Relaxed structures: Pnma NiSi(111) on R-3m CaGa2As2(10-14)

3 cells of NiSi(111) on 3 of CaGa2As2(10-14), with [1-21] along [3-2-1-1]; the film is strained by +2.3% and −2.9% in the plane and +0.6% along its normal. The learned potential PET-MAD placed the film on the substrate, for up to three pairs of terminations. DFT then relaxed up to 6 Å on each side of the interface, with the rest of the substrate held and the rest of the film rigid, and the same atoms of each slab alone.

The interface (48 As, 24 Ca, 48 Ga, 60 Ni and 60 Si atoms), relaxed in r2SCAN+rVV10:
240
Lattice="3.9761 9.4823 0 -11.9283 0 0 0 0 48" pbc="T T F"
Ga -9.941 3.596 6.704
Ga -5.965 3.596 6.704
Ga -1.989 3.596 6.704
As -7.953 5.048 6.687
As -3.977 5.048 6.687
As -0.001 5.048 6.687
Ca -5.968 7.285 6.845
Ca -1.991 7.285 6.845
Ca 1.985 7.285 6.845
As -7.954 9.4 6.805
As -3.978 9.4 6.805
As -0.002 9.4 6.805
Ga -9.941 1.243 7.371
Ga -5.965 1.243 7.371
Ga -1.989 1.243 7.371
Ga -7.949 5.274 9.262
Ga -3.973 5.274 9.262
Ga 0.003 5.274 9.262
As -5.962 6.713 9.758
As -1.986 6.713 9.758
As 1.99 6.713 9.758
Ca -7.952 8.961 9.797
Ca -3.976 8.961 9.797
Ca 0 8.961 9.797
As -9.939 1.693 9.908
As -5.963 1.693 9.908
As -1.987 1.693 9.908
Ga -7.951 3.135 10.419
Ga -3.975 3.135 10.419
Ga 0.001 3.135 10.419
Ga -5.964 6.947 12.25
Ga -1.988 6.947 12.25
Ga 1.988 6.947 12.25
Ca -9.94 1.146 12.837
Ca -5.964 1.146 12.837
Ca -1.988 1.146 12.837
As -7.952 8.395 12.761
As -3.976 8.395 12.761
As 0 8.395 12.761
As -7.952 3.379 12.913
As -3.976 3.379 12.913
As 0 3.379 12.913
Ga -5.964 4.827 13.424
Ga -1.988 4.827 13.424
Ga 1.988 4.827 13.424
Ga -7.952 8.614 15.263
Ga -3.976 8.614 15.263
Ga 0 8.614 15.263
As -9.94 0.58 15.774
As -5.964 0.58 15.774
As -1.988 0.58 15.774
Ca -7.952 2.813 15.85
Ca -3.976 2.813 15.85
Ca 0 2.813 15.85
As -5.964 5.047 15.926
As -1.988 5.047 15.926
As 1.988 5.047 15.926
Ga -7.952 6.494 16.436
Ga -3.976 6.494 16.436
Ga 0 6.494 16.436
Ga -9.94 0.799 18.276
Ga -5.964 0.799 18.276
Ga -1.988 0.799 18.276
As -7.952 2.247 18.787
As -3.976 2.247 18.787
As 0 2.247 18.787
Ca -9.94 4.481 18.863
Ca -5.964 4.481 18.863
Ca -1.988 4.481 18.863
As -7.952 6.714 18.939
As -3.976 6.714 18.939
As 0 6.714 18.939
Ga -5.964 8.162 19.449
Ga -1.988 8.162 19.449
Ga 1.988 8.162 19.449
Ga -7.952 2.467 21.289
Ga -3.976 2.467 21.289
Ga 0 2.467 21.289
As -9.94 3.914 21.8
As -5.964 3.914 21.8
As -1.988 3.914 21.8
Ca -7.952 6.148 21.875
Ca -3.976 6.148 21.875
Ca 0 6.148 21.875
As -5.964 8.381 21.951
As -1.988 8.381 21.951
As 1.988 8.381 21.951
Ga -7.952 0.346 22.462
Ga -3.976 0.346 22.462
Ga 0 0.346 22.462
Ga -9.921 4.11 24.328
Ga -5.955 4.171 24.303
Ga -2.03 4.15 24.295
As -7.946 5.586 24.828
As -3.978 5.625 24.844
Ca -5.969 7.876 24.831
As -3.975 0.498 24.931
As -7.903 0.561 24.941
As -0.026 5.5 24.909
Ca 1.987 7.755 24.943
As -0.039 0.565 24.971
Ca -1.986 7.771 24.962
Ga -5.896 2.006 25.39
Ga -2.048 1.993 25.388
Ga -9.924 1.955 25.454
Ga -7.842 5.989 27.349
Ga -0.087 5.797 27.408
Ga -4.048 6.245 27.408
As -6.006 7.63 27.669
Ca -7.837 0.262 27.903
As -5.844 2.333 27.853
As -2.159 2.398 27.884
As -9.902 2.568 27.877
As 1.937 7.17 27.912
Ca 0.004 9.461 27.89
Ca 0.043 0.28 28.009
Ga -4.039 3.94 28.004
As -1.95 7.323 28.16
Ga -7.757 3.858 28.54
Ga -0.158 3.54 28.817
Ni 1.185 5.439 29.603
Ni -4 2.248 29.693
Ni -5.591 8.512 29.765
Ni -9.523 1.658 30.038
Ni 1.278 7.97 30.011
Ni -4.254 4.954 30.125
Si -2.225 5.849 30.491
Si -7.587 2.707 30.745
Ni -1.551 8.056 30.705
Si 3.04 9.13 30.735
Si -3.827 0.279 30.944
Ni -0.117 1.824 30.927
Ni -6.867 4.883 30.884
Si -3.692 8.908 30.893
Si -2.239 2.507 31.035
Si -10.41 3.551 31.014
Si -8.953 5.732 30.953
Si -5.364 6.665 30.961
Ni -0.643 4.345 31.128
Ni -5.976 1.128 31.187
Si 0.145 6.546 31.339
Ni -7.414 7.479 31.285
Si -10.462 0.168 31.445
Si -5.176 3.321 31.369
Ni -8.358 1.178 32.227
Ni -3.024 4.321 32.153
Ni -3.436 6.925 32.23
Ni 2.225 7.508 32.264
Ni -2.04 0.662 32.471
Ni -8.665 3.832 32.481
Si -1.349 7.961 33.008
Si -6.57 4.786 33.124
Si 0.068 1.598 33.166
Ni -4.444 0.625 33.308
Ni 0.839 3.78 33.307
Ni -5.781 6.966 33.345
Si -6.499 1.472 33.473
Si -1.217 4.637 33.453
Si -7.848 7.803 33.526
Si -4.141 8.72 33.506
Si -2.841 2.472 33.571
Si -9.494 5.618 33.573
Ni -10.199 0.086 33.735
Ni -4.921 3.261 33.685
Ni 0.345 6.446 33.657
Si -4.118 5.452 33.886
Si -9.432 2.281 33.954
Si 1.138 8.609 33.953
Ni -2.035 6.435 34.609
Ni -0.724 0.109 34.675
Ni -7.333 3.265 34.662
Ni -1.008 2.754 34.917
Ni -7.642 5.894 34.91
Ni -2.336 9.057 34.885
Si -4.234 0.554 35.626
Si 1.067 3.714 35.626
Si -5.559 6.875 35.626
Ni -3.434 2.731 35.845
Ni 1.867 5.892 35.845
Ni -4.759 9.053 35.845
Si -10.805 0.376 36.001
Si -5.504 3.537 36.001
Si -0.202 6.698 36.001
Si -7.125 1.391 36.052
Si -1.823 4.552 36.052
Si -8.45 7.713 36.052
Ni -9.198 2.192 36.209
Ni -3.897 5.353 36.209
Ni 1.405 8.513 36.209
Si -1.771 1.211 36.427
Si -8.398 4.372 36.427
Si -3.097 7.533 36.427
Ni 0.306 2.183 37.139
Ni -6.321 5.344 37.139
Ni -1.02 8.505 37.139
Ni -5.292 1.667 37.397
Ni 0.01 4.828 37.397
Ni -6.617 7.989 37.397
Si -3.23 2.675 38.133
Si 2.072 5.836 38.133
Si -4.555 8.997 38.133
Ni -7.737 1.675 38.298
Ni -2.435 4.836 38.298
Ni 2.866 7.996 38.298
Si -9.811 2.511 38.505
Si -4.51 5.672 38.505
Si 0.792 8.833 38.505
Si -11.388 0.29 38.594
Si -6.087 3.45 38.594
Si -0.785 6.611 38.594
Ni -1.548 1.141 38.688
Ni -8.175 4.301 38.688
Ni -2.874 7.462 38.688
Si -6.073 0.166 38.916
Si -0.771 3.327 38.916
Si -7.398 6.488 38.916
Ni -3.963 1.173 39.648
Ni 1.339 4.334 39.648
Ni -5.288 7.494 39.648
Ni -9.545 0.656 39.96
Ni -4.243 3.817 39.96
Ni 1.058 6.978 39.96
Si -7.584 1.704 40.654
Si -2.282 4.865 40.654
Si 3.019 8.026 40.654
Ni -0.006 0.681 40.815
Ni -6.633 3.841 40.815
Ni -1.331 7.002 40.815
Si -2.123 1.347 41.038
Si -8.75 4.508 41.038
Si -3.449 7.668 41.038
Ni -5.931 0.026 41.129
Si -10.35 2.488 41.097
Ni -0.63 3.187 41.129
Si -5.049 5.649 41.097
Ni -7.256 6.348 41.129
Si 0.253 8.81 41.097
Si -5.224 2.17 41.337
Si 0.077 5.331 41.337
Si -6.549 8.491 41.337

The strained slab of Pnma NiSi(111) alone (60 Ni and 60 Si atoms), relaxed in r2SCAN+rVV10:
120
Lattice="3.9761 9.4823 0 -11.9283 0 0 0 0 25.6" pbc="T T F"
Ni -4.176 2.379 7.071
Ni 1.125 5.54 7.071
Ni -5.502 8.701 7.071
Ni -9.517 1.769 7.399
Ni -4.215 4.931 7.399
Ni 1.086 8.091 7.399
Si -7.524 2.759 7.759
Si -2.222 5.919 7.759
Si 3.079 9.08 7.759
Si -3.926 0.423 8.098
Si -2.263 2.602 8.098
Si 1.376 3.583 8.098
Si -8.89 5.763 8.098
Si -5.252 6.745 8.098
Si -3.589 8.924 8.098
Ni -0.165 1.802 8.157
Ni -6.792 4.963 8.157
Ni -1.491 8.124 8.157
Ni -6.026 1.167 8.454
Ni -0.724 4.327 8.454
Ni -7.352 7.488 8.454
Si -10.541 0.211 8.686
Si -5.24 3.372 8.686
Si 0.062 6.533 8.686
Ni -8.358 1.186 9.425
Ni -3.057 4.346 9.425
Ni 2.245 7.507 9.425
Ni -2.085 0.65 9.552
Ni -8.712 3.811 9.552
Ni -3.41 6.972 9.551
Si -0.002 1.629 10.368
Si -6.628 4.79 10.368
Si -1.327 7.95 10.368
Ni -4.464 0.63 10.537
Ni 0.837 3.79 10.537
Ni -5.79 6.951 10.537
Si -6.53 1.481 10.702
Si -2.849 2.441 10.74
Si -1.229 4.642 10.702
Si -9.476 5.602 10.74
Si -7.856 7.803 10.702
Si -4.174 8.762 10.74
Ni -10.229 0.113 10.94
Ni -4.928 3.274 10.94
Ni 0.374 6.434 10.94
Si -9.439 2.303 11.134
Si -4.138 5.464 11.134
Si 1.163 8.624 11.134
Ni -0.739 0.105 11.872
Ni -7.366 3.266 11.872
Ni -2.064 6.427 11.872
Ni -1.039 2.748 12.135
Ni -7.666 5.909 12.135
Ni -2.364 9.069 12.135
Si -4.257 0.557 12.845
Si 1.044 3.717 12.845
Si -5.582 6.878 12.845
Ni -3.457 2.734 13.064
Ni 1.844 5.895 13.064
Ni -4.782 9.056 13.064
Si -10.828 0.379 13.22
Si -5.527 3.54 13.22
Si -0.225 6.701 13.22
Si -7.148 1.394 13.271
Si -1.846 4.555 13.271
Si -8.473 7.716 13.271
Ni -9.221 2.195 13.428
Ni -3.92 5.356 13.428
Ni 1.382 8.516 13.428
Si -1.794 1.214 13.646
Si -8.421 4.375 13.646
Si -3.12 7.536 13.646
Ni 0.283 2.186 14.358
Ni -6.344 5.347 14.358
Ni -1.043 8.508 14.358
Ni -5.315 1.67 14.616
Ni -0.013 4.831 14.616
Ni -6.64 7.992 14.616
Si -3.253 2.678 15.352
Si 2.049 5.839 15.352
Si -4.578 9 15.352
Ni -7.76 1.678 15.517
Ni -2.458 4.838 15.517
Ni 2.843 7.999 15.517
Si -9.834 2.514 15.724
Si -4.533 5.675 15.724
Si 0.769 8.836 15.724
Si -11.411 0.293 15.813
Si -6.11 3.453 15.813
Si -0.808 6.614 15.813
Ni -1.571 1.144 15.907
Ni -8.198 4.304 15.907
Ni -2.897 7.465 15.907
Si -6.096 0.169 16.135
Si -0.794 3.33 16.135
Si -7.421 6.491 16.135
Ni -3.986 1.176 16.867
Ni 1.316 4.337 16.867
Ni -5.311 7.497 16.867
Ni -9.568 0.659 17.179
Ni -4.266 3.82 17.179
Ni 1.035 6.981 17.179
Si -7.607 1.707 17.873
Si -2.305 4.868 17.873
Si 2.996 8.029 17.873
Ni -0.029 0.683 18.034
Ni -6.656 3.844 18.034
Ni -1.354 7.005 18.034
Ni -5.954 0.029 18.348
Si -2.146 1.35 18.257
Si -10.373 2.491 18.316
Ni -0.653 3.19 18.348
Si -8.773 4.511 18.257
Si -5.072 5.652 18.316
Ni -7.279 6.351 18.348
Si -3.472 7.671 18.257
Si 0.23 8.813 18.316
Si -5.247 2.173 18.556
Si 0.054 5.333 18.556
Si -6.572 8.494 18.556

The interface (48 As, 24 Ca, 48 Ga, 60 Ni and 60 Si atoms), relaxed in r2SCAN+rVV10:
240
Lattice="3.9761 9.4823 0 -11.9283 0 0 0 0 48" pbc="T T F"
Ga -9.941 3.596 6.622
Ga -5.965 3.596 6.622
Ga -1.989 3.596 6.622
As -7.953 5.048 6.605
As -3.977 5.048 6.605
As -0.001 5.048 6.605
As -7.954 9.4 6.723
As -3.978 9.4 6.723
As -0.002 9.4 6.723
Ca -5.968 7.285 6.763
Ca -1.991 7.285 6.763
Ca 1.985 7.285 6.763
Ga -9.941 1.243 7.289
Ga -5.965 1.243 7.289
Ga -1.989 1.243 7.289
Ga -7.949 5.274 9.18
Ga -3.973 5.274 9.18
Ga 0.003 5.274 9.18
As -5.962 6.713 9.676
As -1.986 6.713 9.676
As 1.99 6.713 9.676
Ca -7.952 8.961 9.715
Ca -3.976 8.961 9.715
Ca 0 8.961 9.715
As -9.939 1.693 9.826
As -5.963 1.693 9.826
As -1.987 1.693 9.826
Ga -7.951 3.135 10.337
Ga -3.975 3.135 10.337
Ga 0.001 3.135 10.337
Ga -5.964 6.947 12.168
Ga -1.988 6.947 12.168
Ga 1.988 6.947 12.168
As -7.952 8.395 12.679
As -3.976 8.395 12.679
As 0 8.395 12.679
Ca -9.94 1.146 12.755
Ca -5.964 1.146 12.755
Ca -1.988 1.146 12.755
As -7.952 3.379 12.831
As -3.976 3.379 12.831
As 0 3.379 12.831
Ga -5.964 4.827 13.341
Ga -1.988 4.827 13.341
Ga 1.988 4.827 13.341
Ga -7.952 8.614 15.181
Ga -3.976 8.614 15.181
Ga 0 8.614 15.181
As -9.94 0.58 15.692
As -5.964 0.58 15.692
As -1.988 0.58 15.692
Ca -7.952 2.813 15.768
Ca -3.976 2.813 15.768
Ca 0 2.813 15.768
As -5.964 5.047 15.844
As -1.988 5.047 15.844
As 1.988 5.047 15.844
Ga -7.952 6.494 16.354
Ga -3.976 6.494 16.354
Ga 0 6.494 16.354
Ga -9.94 0.799 18.194
Ga -5.964 0.799 18.194
Ga -1.988 0.799 18.194
As -7.952 2.247 18.705
As -3.976 2.247 18.705
As 0 2.247 18.705
Ca -9.94 4.481 18.781
Ca -5.964 4.481 18.781
Ca -1.988 4.481 18.781
As -7.952 6.714 18.857
As -3.976 6.714 18.857
As 0 6.714 18.857
Ga -5.964 8.162 19.367
Ga -1.988 8.162 19.367
Ga 1.988 8.162 19.367
Ga -7.952 2.467 21.207
Ga -3.976 2.467 21.207
Ga 0 2.467 21.207
As -9.94 3.914 21.718
As -5.964 3.914 21.718
As -1.988 3.914 21.718
Ca -7.952 6.148 21.794
Ca -3.976 6.148 21.794
Ca 0 6.148 21.794
As -5.964 8.381 21.869
As -1.988 8.381 21.869
As 1.988 8.381 21.869
Ga -7.952 0.346 22.38
Ga -3.976 0.346 22.38
Ga 0 0.346 22.38
Ga -9.948 4.178 24.218
Ga -5.95 4.167 24.223
Ga -2.006 4.163 24.23
As -0.039 5.638 24.642
As -7.925 5.593 24.732
As -3.978 5.633 24.727
As -7.968 0.6 24.843
Ca -5.98 7.87 24.844
Ca -2.017 7.865 24.824
As -3.967 0.545 24.869
As -0.04 0.581 24.907
Ca 1.999 7.767 24.887
Ga -9.97 2.028 25.345
Ga -5.947 1.99 25.317
Ga -2.039 2.019 25.419
Ga -0.087 5.999 27.119
Ga -3.975 6.03 27.231
Ga -7.943 5.884 27.267
Ca -7.918 0.275 27.825
As -9.981 2.349 27.788
As -5.952 2.405 27.785
As -5.957 7.482 27.813
As -2.035 7.458 27.84
Ca -0.004 9.464 27.833
As -2.107 2.462 27.941
As 1.954 7.179 27.895
Ca -0.097 0.131 28.031
Ga 0.002 3.799 28.113
Ga -7.956 3.749 28.5
Ga -4.184 4.01 28.536
Ni 1.799 5.329 29.643
Ni -3.408 1.972 29.859
Ni -4.941 8.121 29.902
Si -5.592 1.183 30.177
Si -6.968 7.363 30.347
Ni -2.25 8.333 30.27
Si -0.162 4.28 30.471
Ni -0.947 2.042 30.631
Si -5.539 4.443 30.623
Ni -7.668 5.168 30.617
Si -2.487 0.108 30.679
Si -10.732 1.342 30.706
Si -0.136 7.636 30.72
Si -9.281 3.479 30.789
Si -3.753 6.506 30.763
Ni -7.176 2.635 30.944
Si -7.967 0.415 30.992
Si 2.615 6.876 31.03
Ni 3.567 8.989 30.979
Si -2.591 3.661 31.136
Ni -1.726 5.798 31.059
Ni -4.735 2.684 31.842
Ni 0.625 5.878 31.909
Ni -6.029 9.027 31.898
Ni -4.398 0.092 32.032
Ni -5.669 6.386 32
Ni 0.882 3.188 32.198
Si -2.463 8.525 32.692
Si -7.804 5.418 32.84
Si -1.201 2.239 32.855
Ni -1.978 0.07 33.056
Ni -8.602 3.255 33.057
Ni -3.289 6.362 33.094
Si -6.536 2.403 33.19
Si -4.943 4.586 33.211
Si -7.845 8.735 33.232
Ni -8.101 0.576 33.34
Si -10.201 1.392 33.294
Si -1.205 5.554 33.26
Si 0.371 7.804 33.268
Ni -2.852 3.776 33.432
Ni 2.463 6.942 33.395
Si -3.643 1.586 33.619
Si -4.933 7.887 33.61
Si 1.672 4.761 33.655
Ni -5.733 0.59 34.321
Ni -7.033 6.924 34.344
Ni -0.424 3.747 34.397
Ni -0.121 1.128 34.641
Ni -6.74 4.287 34.618
Ni -1.439 7.462 34.612
Si -2.201 0.158 35.34
Si -8.828 3.319 35.34
Si -3.527 6.48 35.34
Ni -9.628 1.141 35.559
Ni -4.327 4.302 35.559
Ni 0.975 7.463 35.559
Si -7.558 0.336 35.715
Si -2.257 3.496 35.715
Si -8.884 6.657 35.715
Si -5.937 2.482 35.766
Si -0.636 5.642 35.766
Si -7.263 8.803 35.766
Ni -3.864 1.681 35.923
Ni 1.438 4.842 35.923
Ni -5.189 8.002 35.923
Si 0.637 2.661 36.141
Si -5.989 5.822 36.141
Si -0.688 8.983 36.141
Ni -1.428 1.686 36.832
Ni -8.055 4.846 36.832
Ni -2.754 8.007 36.832
Ni -7.765 2.209 37.108
Ni -2.463 5.37 37.108
Ni 2.838 8.531 37.108
Si -9.837 1.223 37.838
Si -4.536 4.384 37.838
Si 0.766 7.545 37.838
Ni -5.338 2.206 38.042
Ni -0.036 5.367 38.042
Ni -6.663 8.528 38.042
Si -3.252 1.383 38.205
Si -9.879 4.544 38.205
Si -4.578 7.705 38.205
Si -6.939 0.414 38.254
Si -1.638 3.575 38.254
Si -8.265 6.736 38.254
Ni 0.433 2.736 38.434
Ni -6.194 5.896 38.434
Ni -0.893 9.057 38.434
Si -0.377 0.56 38.617
Si -7.004 3.721 38.617
Si -1.703 6.882 38.617
Ni -9.079 2.753 39.351
Ni -3.777 5.914 39.351
Ni 1.524 9.075 39.351
Ni -8.743 0.11 39.562
Ni -3.441 3.271 39.562
Ni 1.86 6.431 39.562
Si -5.489 2.318 40.402
Si -0.188 5.479 40.402
Si -6.815 8.64 40.402
Ni -6.409 0.191 40.508
Ni -1.108 3.352 40.508
Ni -7.735 6.512 40.508
Ni -0.469 0.842 40.818
Si -2.637 1.505 40.772
Ni -7.096 4.003 40.818
Si -9.264 4.666 40.772
Ni -1.794 7.163 40.818
Si -3.962 7.827 40.772
Si 1.004 2.852 40.89
Si -5.623 6.012 40.89
Si -0.322 9.173 40.89
Si -7.865 1.817 41.129
Si -2.564 4.978 41.129
Si 2.737 8.138 41.129
Ni -9.929 0.994 41.438
Ni -4.628 4.155 41.438
Ni 0.674 7.315 41.438

The strained slab of Pnma NiSi(111) alone (60 Ni and 60 Si atoms), relaxed in r2SCAN+rVV10:
120
Lattice="3.9761 9.4823 0 -11.9283 0 0 0 0 25.6" pbc="T T F"
Ni -3.549 1.798 7.059
Ni 1.753 4.958 7.059
Ni -4.874 8.118 7.06
Si -5.614 0.974 7.347
Si -0.312 4.135 7.347
Si -6.94 7.296 7.347
Si -10.818 1.288 7.726
Ni -1.057 1.943 7.733
Si -9.14 3.136 7.664
Si -5.516 4.449 7.726
Ni -7.683 5.104 7.733
Si -3.838 6.297 7.664
Si -0.215 7.61 7.726
Ni -2.382 8.265 7.733
Si 1.463 9.459 7.664
Ni -7.035 2.608 8.021
Ni -1.733 5.769 8.021
Ni 3.567 8.93 8.021
Si -7.953 0.469 8.096
Si -2.652 3.63 8.096
Si 2.65 6.79 8.096
Ni -4.708 2.694 8.952
Ni 0.593 5.855 8.952
Ni -6.034 9.016 8.952
Ni -4.381 0.051 9.154
Ni 0.92 3.212 9.153
Ni -5.706 6.372 9.153
Si -1.164 2.248 9.919
Si -7.791 5.409 9.919
Si -2.49 8.57 9.919
Ni -1.97 0.075 10.101
Ni -8.596 3.236 10.101
Ni -3.295 6.396 10.101
Si -10.217 1.422 10.315
Si -6.522 2.393 10.262
Si -4.915 4.582 10.315
Si -1.221 5.554 10.262
Si 0.386 7.743 10.315
Si -7.848 8.715 10.262
Ni -8.131 0.607 10.468
Ni -2.829 3.767 10.468
Ni 2.472 6.928 10.468
Si -3.625 1.584 10.688
Si 1.677 4.744 10.688
Si -4.95 7.905 10.688
Ni -5.709 0.604 11.432
Ni -0.408 3.765 11.432
Ni -7.035 6.926 11.432
Ni -0.107 1.127 11.69
Ni -6.734 4.288 11.69
Ni -1.432 7.449 11.69
Si -2.194 0.16 12.402
Si -8.821 3.321 12.402
Si -3.52 6.482 12.402
Ni -9.621 1.143 12.62
Ni -4.32 4.304 12.62
Ni 0.982 7.465 12.62
Si -7.551 0.338 12.777
Si -5.93 2.483 12.828
Si -2.25 3.498 12.777
Si -0.629 5.644 12.828
Si -8.877 6.659 12.777
Si -7.256 8.805 12.828
Ni -3.857 1.683 12.985
Ni 1.445 4.844 12.985
Ni -5.182 8.004 12.985
Si 0.645 2.663 13.203
Si -5.982 5.824 13.203
Si -0.681 8.985 13.203
Ni -1.421 1.688 13.894
Ni -8.048 4.848 13.894
Ni -2.746 8.009 13.894
Ni -7.758 2.211 14.17
Ni -2.456 5.372 14.17
Ni 2.845 8.533 14.17
Si -9.83 1.225 14.9
Si -4.529 4.386 14.9
Si 0.773 7.547 14.9
Ni -5.331 2.208 15.103
Ni -0.029 5.369 15.103
Ni -6.656 8.53 15.103
Si -6.932 0.416 15.316
Si -3.245 1.385 15.267
Si -1.631 3.577 15.316
Si -9.872 4.546 15.267
Si -8.258 6.738 15.316
Si -4.571 7.707 15.267
Ni 0.44 2.738 15.496
Ni -6.187 5.898 15.496
Ni -0.886 9.059 15.496
Si -0.37 0.562 15.679
Si -6.997 3.723 15.679
Si -1.695 6.884 15.679
Ni -9.072 2.756 16.413
Ni -3.77 5.916 16.413
Ni 1.531 9.077 16.413
Ni -8.736 0.112 16.624
Ni -3.434 3.273 16.624
Ni 1.867 6.434 16.624
Si -5.482 2.32 17.464
Si -0.181 5.481 17.464
Si -6.808 8.642 17.464
Ni -6.402 0.193 17.57
Ni -1.101 3.354 17.57
Ni -7.728 6.514 17.57
Si -2.63 1.507 17.834
Si -9.257 4.668 17.834
Si -3.955 7.829 17.834
Ni -0.462 0.844 17.88
Ni -7.089 4.005 17.88
Ni -1.787 7.165 17.88
Si 1.011 2.853 17.952
Si -5.616 6.014 17.952
Si -0.315 9.175 17.952
Si -7.858 1.819 18.191
Si -2.557 4.98 18.191
Si 2.745 8.14 18.191
Ni -9.922 0.996 18.5
Ni -4.621 4.157 18.5
Ni 0.681 7.317 18.5
